Relaxed point defects in K2NaInO3 (Cmme)

Each is one defect in a periodic cell, named by the atoms that it adds and removes. Nearby atoms may have rearranged, and its site needn't be the most stable one. Unless it was free, the lattice is the bulk crystal's, which may come from another functional.

One In vacancy (In11K24Na12O36, net moment 3 μB), relaxed in r2SCAN:
83
Lattice="0 -11.2665 0 9.969 16.8997 0 0 0 13.7028" pbc="T T T"
O 1.649 -2.817 0.008
O 4.951 -2.817 0.04
O 5.018 2.817 0.04
O 8.32 14.083 0.008
In 3.256 2.817 1.175
In 6.713 8.45 1.175
In 0 -2.817 1.265
O 3.322 1.04 2.143
O 3.322 4.594 2.143
O 6.647 6.673 2.143
O 6.647 10.227 2.143
O 0 -4.603 2.221
O 0 -1.03 2.221
K 3.395 -2.817 2.251
K 6.574 2.817 2.251
Na 4.985 0 3.332
Na 4.985 5.633 3.332
Na 1.764 -5.548 3.36
Na 1.764 -0.086 3.36
Na 8.205 5.548 3.36
Na 8.205 11.352 3.36
K 3.539 2.817 4.539
K 6.431 8.45 4.539
O 3.437 -4.548 4.577
O 3.437 -1.086 4.577
O 6.532 1.086 4.577
O 6.532 4.548 4.577
K 0 -2.817 4.651
O 0 -11.092 4.803
O 0 -5.808 4.803
K 0 -8.45 4.869
In 3.297 -2.817 5.613
In 6.672 2.817 5.613
O 1.804 2.817 6.614
O 8.165 8.45 6.614
K 4.985 0 6.799
K 4.985 5.633 6.799
K 1.691 -5.621 6.874
O 1.665 -2.817 6.871
K 1.691 -0.012 6.874
O 8.304 2.817 6.871
K 8.278 5.621 6.874
K 8.278 11.279 6.874
O 4.862 -2.817 6.957
O 5.107 2.817 6.957
In 3.313 2.817 7.994
In 6.656 8.45 7.994
In 0 -2.817 8.095
K 0 -8.45 8.689
O 3.298 1.057 9.028
O 3.298 4.576 9.028
O 6.671 6.691 9.028
O 6.671 10.209 9.028
O 0 -4.586 9.08
K 3.295 -2.817 9.136
O 0 -1.047 9.08
K 6.674 2.817 9.136
Na 4.985 0 10.222
Na 4.985 5.633 10.222
Na 1.663 -5.647 10.29
Na 1.663 0.014 10.29
Na 8.306 5.647 10.29
Na 8.306 11.253 10.29
K 3.427 2.817 11.333
K 6.542 8.45 11.333
K 0 -2.817 11.44
O 3.345 -4.575 11.468
O 3.345 -1.059 11.468
O 6.624 1.059 11.468
O 6.624 4.575 11.468
O 0 -10.289 11.555
O 0 -6.61 11.555
In 0 -8.45 12.404
In 3.319 -2.817 12.476
In 6.65 2.817 12.476
O 1.814 2.817 13.409
O 8.155 8.45 13.409
K 1.644 -5.673 13.694
K 1.644 0.04 13.694
K 4.985 0 13.652
K 4.985 5.633 13.652
K 8.325 5.673 13.694
K 8.325 11.227 13.694
